Relaxed structures from a DFT study of these cases:
- the C-N pair (interstitial C and interstitial N) in Ir (Fm-3m); 108-site supercell
- interstitial C in Ir (Fm-3m); 108-site supercell
- interstitial N in Ir (Fm-3m); 108-site supercell

They can include metastable forms, forms that only their symmetry keeps from distorting, and reference structures, such as a clean host or a free molecule. Many lattices were held, and may come from another functional. Learned potentials proposed many of the starting structures, and made any amorphous part.

A supercell with interstitial C and interstitial N (1 C, 108 Ir and 1 N atoms), relaxed in r2SCAN:
110
Lattice="0 -11.5579 0 -11.5579 0 0 0 0 -11.5579" pbc="T T T"
Ir -7.483 -9.853 -9.853
Ir -9.735 -7.602 -9.757
Ir -0.032 -9.654 -9.654
Ir -1.948 -7.704 -9.653
Ir -7.683 -5.747 -9.654
Ir -0.048 -5.731 -9.657
Ir -9.633 -3.831 -9.653
Ir -3.851 -9.64 -9.64
Ir -5.769 -7.709 -9.635
Ir -3.856 -5.771 -9.638
Ir -5.77 -3.847 -9.635
Ir -1.934 -3.845 -9.634
Ir -7.697 -1.928 -9.64
Ir -3.832 -1.947 -9.636
Ir -0.008 -1.923 -9.638
Ir -5.705 -0.074 -9.634
Ir -9.628 -0.01 -9.635
Ir -1.932 -0.009 -9.635
N -8.546 -8.791 -8.791
Ir -1.948 -9.653 -7.704
Ir -5.769 -9.635 -7.709
Ir -3.859 -7.706 -7.706
Ir -0.176 -7.701 -7.701
Ir -1.952 -5.755 -7.704
Ir -5.752 -5.749 -7.7
Ir -9.636 -5.603 -7.701
Ir -7.684 -3.831 -7.704
Ir -3.852 -3.848 -7.705
Ir -0.024 -3.827 -7.704
Ir -9.631 -1.92 -7.706
Ir -5.777 -1.926 -7.705
Ir -1.931 -1.927 -7.705
Ir -7.702 -0.01 -7.709
Ir -3.853 -0.002 -7.705
Ir -0.03 -0.027 -7.7
Ir -9.735 -9.757 -7.602
Ir -7.58 -7.602 -7.602
C -9.795 -7.542 -7.542
Ir -3.856 -9.638 -5.771
Ir -1.952 -7.704 -5.755
Ir -3.853 -5.77 -5.77
Ir -9.633 -3.827 -5.755
Ir -5.771 -3.841 -5.777
Ir -1.934 -3.845 -5.776
Ir -7.699 -1.923 -5.771
Ir -3.853 -1.926 -5.782
Ir -0.009 -1.926 -5.77
Ir -5.777 -0.002 -5.781
Ir -1.938 -0.008 -5.777
Ir -7.683 -9.654 -5.747
Ir -0.048 -9.657 -5.731
Ir -5.752 -7.7 -5.749
Ir -7.679 -5.731 -5.731
Ir -0.03 -5.749 -5.749
Ir -9.637 -0.027 -5.749
Ir -9.636 -7.701 -5.603
Ir -3.851 -3.85 -3.85
Ir -5.775 -1.929 -3.855
Ir -1.929 -1.928 -3.85
Ir -3.85 -0.004 -3.855
Ir -9.633 -9.653 -3.831
Ir -5.77 -9.635 -3.847
Ir -1.934 -9.634 -3.845
Ir -7.684 -7.704 -3.831
Ir -3.852 -7.705 -3.848
Ir -0.024 -7.704 -3.827
Ir -9.633 -5.755 -3.827
Ir -5.771 -5.777 -3.841
Ir -1.934 -5.776 -3.845
Ir -7.703 -3.845 -3.845
Ir -0.003 -3.845 -3.845
Ir -9.632 -1.927 -3.848
Ir -7.702 -0.009 -3.847
Ir -0.002 -0.008 -3.841
Ir -7.697 -9.64 -1.928
Ir -3.832 -9.636 -1.947
Ir -0.008 -9.638 -1.923
Ir -9.631 -7.706 -1.92
Ir -5.777 -7.705 -1.926
Ir -1.931 -7.705 -1.927
Ir -7.699 -5.771 -1.923
Ir -3.853 -5.782 -1.926
Ir -0.009 -5.77 -1.926
Ir -5.775 -3.855 -1.929
Ir -1.929 -3.85 -1.928
Ir -9.632 -3.848 -1.927
Ir -11.555 -1.926 -1.926
Ir -7.701 -1.947 -1.947
Ir -3.847 -1.932 -1.932
Ir -9.632 -0.002 -1.926
Ir -5.766 -0.013 -1.941
Ir -1.924 -0.004 -1.929
Ir -5.705 -9.634 -0.074
Ir -7.703 -0.074 -0.074
Ir -9.628 -9.635 -0.01
Ir -1.932 -9.635 -0.009
Ir -7.702 -7.709 -0.01
Ir -3.853 -7.705 -0.002
Ir -0.03 -7.7 -0.027
Ir -5.777 -5.781 -0.002
Ir -1.938 -5.777 -0.008
Ir -9.637 -5.749 -0.027
Ir -3.85 -3.855 -0.004
Ir -7.702 -3.847 -0.009
Ir -0.002 -3.841 -0.008
Ir -9.632 -1.926 -0.002
Ir -5.766 -1.941 -0.013
Ir -1.924 -1.929 -0.004
Ir -11.556 -0.002 -0.002
Ir -3.837 -0.013 -0.013

A supercell with interstitial C and interstitial N (1 C, 108 Ir and 1 N atoms), relaxed in r2SCAN:
110
Lattice="0 -11.5579 0 -11.5579 0 0 0 0 -11.5579" pbc="T T T"
Ir -7.561 -9.508 -9.776
Ir -9.779 -0.156 -9.784
Ir -0.037 -9.655 -9.661
Ir -9.63 -7.692 -9.739
Ir -0.03 -5.751 -9.658
Ir -7.677 -5.748 -9.659
Ir -3.851 -9.636 -9.637
Ir -5.734 -7.671 -9.643
Ir -1.942 -7.701 -9.644
Ir -3.847 -5.769 -9.641
Ir -1.942 -3.854 -9.634
Ir -9.633 -3.838 -9.65
Ir -5.767 -3.849 -9.633
Ir -0.046 -1.963 -9.641
Ir -7.698 -1.932 -9.639
Ir -3.85 -1.93 -9.63
Ir -5.764 -0.005 -9.633
Ir -1.935 -0.006 -9.633
N -8.648 -10.647 -8.689
Ir -3.849 -11.553 -7.703
Ir -5.762 -9.64 -7.699
Ir -1.936 -9.639 -7.705
Ir -7.597 -7.692 -7.706
Ir -3.849 -7.701 -7.704
Ir -0.131 -7.678 -7.705
C -9.636 -7.596 -7.701
Ir -5.763 -5.768 -7.705
Ir -1.941 -5.77 -7.704
Ir -9.632 -5.623 -7.705
Ir -3.846 -3.864 -7.703
Ir -7.687 -3.838 -7.704
Ir -0.022 -3.841 -7.705
Ir -5.737 -1.963 -7.702
Ir -9.634 -1.93 -7.703
Ir -1.931 -1.931 -7.705
Ir -0.02 -0.012 -7.703
Ir -9.77 -9.588 -7.567
Ir -7.553 -0.156 -7.558
Ir -3.849 -9.637 -5.768
Ir -5.77 -7.706 -5.771
Ir -1.94 -7.705 -5.767
Ir -3.852 -5.775 -5.772
Ir -0.024 -5.752 -5.755
Ir -5.768 -3.857 -5.772
Ir -9.632 -3.841 -5.757
Ir -1.932 -3.849 -5.778
Ir -3.844 -1.933 -5.777
Ir -0.005 -1.926 -5.774
Ir -9.634 -0.012 -5.759
Ir -1.936 -0.009 -5.773
Ir -7.676 -9.655 -5.742
Ir -0.063 -9.664 -5.716
Ir -7.679 -5.751 -5.749
Ir -7.696 -1.963 -5.733
Ir -5.735 -0.006 -5.738
Ir -9.632 -7.678 -5.648
Ir -3.852 -7.704 -3.856
Ir -1.929 -1.93 -3.85
Ir -9.632 -9.639 -3.843
Ir -5.767 -9.632 -3.844
Ir -1.941 -9.631 -3.838
Ir -7.692 -7.701 -3.837
Ir -0.012 -7.705 -3.839
Ir -9.633 -5.77 -3.838
Ir -5.773 -5.779 -3.846
Ir -1.932 -5.777 -3.847
Ir -7.703 -3.854 -3.837
Ir -3.849 -3.854 -3.849
Ir -0.001 -3.849 -3.847
Ir -9.632 -1.931 -3.848
Ir -5.772 -1.931 -3.841
Ir -7.704 -0.006 -3.844
Ir -3.844 -0.006 -3.841
Ir -0.006 -0.009 -3.843
Ir -9.633 -11.553 -1.93
Ir -7.7 -9.636 -1.928
Ir -3.846 -9.628 -1.933
Ir -0.011 -9.637 -1.93
Ir -9.633 -7.701 -1.93
Ir -5.774 -7.702 -1.935
Ir -1.923 -7.704 -1.927
Ir -7.696 -5.769 -1.932
Ir -3.849 -5.779 -1.93
Ir -0.007 -5.775 -1.927
Ir -9.634 -3.864 -1.933
Ir -5.775 -3.851 -1.926
Ir -1.93 -3.854 -1.93
Ir -7.706 -1.93 -1.929
Ir -3.853 -1.929 -1.926
Ir -0.002 -1.933 -1.935
Ir -5.772 -0.003 -1.928
Ir -1.938 -0.006 -1.935
Ir -9.637 -9.64 -0.017
Ir -5.741 -9.629 -0.038
Ir -1.934 -9.632 -0.012
Ir -7.693 -7.671 -0.045
Ir -3.844 -7.702 -0.005
Ir -0.008 -7.706 -0.009
Ir -9.631 -5.768 -0.016
Ir -5.769 -5.771 -0.01
Ir -1.932 -5.779 -0.006
Ir -3.853 -3.851 -0.003
Ir -0.007 -3.857 -0.011
Ir -7.703 -3.849 -0.012
Ir -9.635 -1.963 -0.042
Ir -5.778 -1.925 -0.001
Ir -1.938 -1.931 -0.007
Ir -7.704 -0.005 -0.015
Ir -3.851 -0.003 -0.007
Ir -0.041 -0.006 -0.044

A supercell with interstitial C and interstitial N (1 C, 108 Ir and 1 N atoms), relaxed in r2SCAN:
110
Lattice="0 -11.5579 0 -11.5579 0 0 0 0 -11.5579" pbc="T T T"
Ir -9.637 -1.929 -11.556
N -6.738 -8.662 -10.599
Ir -0.028 -9.655 -9.655
Ir -9.644 -7.698 -9.743
Ir -7.683 -5.74 -9.654
Ir -0.027 -5.75 -9.657
Ir -3.844 -9.64 -9.636
Ir -1.933 -7.705 -9.64
Ir -3.815 -5.734 -9.637
Ir -9.639 -3.839 -9.639
Ir -5.773 -3.843 -9.631
Ir -1.924 -3.839 -9.629
Ir -7.7 -1.929 -9.636
Ir -3.849 -1.929 -9.627
Ir -0.014 -1.934 -9.636
Ir -9.672 -0.045 -9.635
Ir -5.77 -0.015 -9.629
Ir -1.929 -0.01 -9.632
Ir -7.823 -9.798 -9.514
Ir -5.629 -7.558 -9.502
Ir -3.854 -11.554 -7.707
Ir -9.664 -9.76 -7.673
Ir -5.768 -9.641 -7.695
Ir -1.932 -9.641 -7.699
C -9.624 -7.714 -7.713
Ir -7.594 -7.698 -7.693
Ir -3.816 -7.704 -7.668
Ir -0.106 -7.705 -7.702
Ir -1.928 -5.767 -7.701
Ir -9.631 -5.675 -7.706
Ir -5.765 -5.734 -7.669
Ir -7.697 -3.839 -7.698
Ir -3.848 -3.847 -7.701
Ir -0.008 -3.844 -7.703
Ir -9.637 -1.935 -7.7
Ir -5.78 -1.929 -7.7
Ir -1.925 -1.928 -7.705
Ir -7.701 -0.045 -7.665
Ir -0.022 -0.018 -7.701
Ir -7.682 -9.655 -5.751
Ir -0.027 -9.659 -5.752
Ir -3.847 -9.639 -5.769
Ir -5.766 -7.705 -5.765
Ir -1.928 -7.705 -5.764
Ir -3.848 -5.769 -5.764
Ir -0.025 -5.756 -5.754
Ir -7.68 -5.75 -5.752
Ir -9.634 -3.844 -5.771
Ir -5.771 -3.841 -5.771
Ir -1.929 -3.845 -5.775
Ir -7.701 -1.934 -5.765
Ir -3.852 -1.927 -5.782
Ir -0.01 -1.93 -5.769
Ir -9.636 -0.018 -5.757
Ir -5.772 -0.01 -5.776
Ir -1.932 -0.007 -5.778
Ir -9.634 -7.705 -5.673
Ir -1.925 -9.636 -3.854
Ir -3.846 -7.703 -3.858
Ir -0.015 -7.705 -3.85
Ir -9.636 -5.767 -3.851
Ir -5.773 -5.772 -3.85
Ir -3.852 -3.85 -3.851
Ir -7.708 -3.839 -3.855
Ir -9.632 -1.928 -3.854
Ir -5.774 -1.933 -3.857
Ir -1.927 -1.929 -3.852
Ir -3.848 -0.008 -3.858
Ir -9.638 -9.641 -3.847
Ir -5.771 -9.634 -3.849
Ir -7.697 -7.705 -3.846
Ir -1.931 -5.778 -3.848
Ir -0.004 -3.845 -3.85
Ir -7.705 -0.01 -3.849
Ir -0.001 -0.007 -3.847
Ir -3.817 -9.629 -1.962
Ir -9.669 -7.704 -1.963
Ir -7.699 -5.734 -1.964
Ir -5.776 -0.039 -1.962
Ir -9.63 -11.554 -1.925
Ir -7.7 -9.64 -1.935
Ir -0.009 -9.639 -1.932
Ir -5.777 -7.703 -1.937
Ir -1.921 -7.703 -1.933
Ir -3.853 -5.782 -1.926
Ir -0.015 -5.769 -1.931
Ir -1.928 -3.85 -1.927
Ir -9.636 -3.847 -1.931
Ir -5.775 -3.846 -1.932
Ir -11.555 -1.927 -1.927
Ir -7.71 -1.929 -1.93
Ir -3.848 -1.935 -1.931
Ir -1.921 -0.008 -1.931
Ir -5.638 -9.771 -0.141
Ir -7.835 -7.558 -0.15
Ir -9.642 -9.641 -0.011
Ir -1.93 -9.634 -0.008
Ir -3.842 -7.703 -0.002
Ir -0.014 -7.705 -0.013
Ir -5.77 -5.765 -0.009
Ir -1.929 -5.772 -0.006
Ir -9.668 -5.734 -0.014
Ir -7.706 -3.843 -0.006
Ir -3.847 -3.846 -0.004
Ir -0.008 -3.841 -0.008
Ir -5.776 -1.929 -0.003
Ir -1.922 -1.933 -0.005
Ir -7.708 -0.015 -0.009
Ir -3.817 -0.039 -0.003
Ir -0.003 -0.01 -0.007
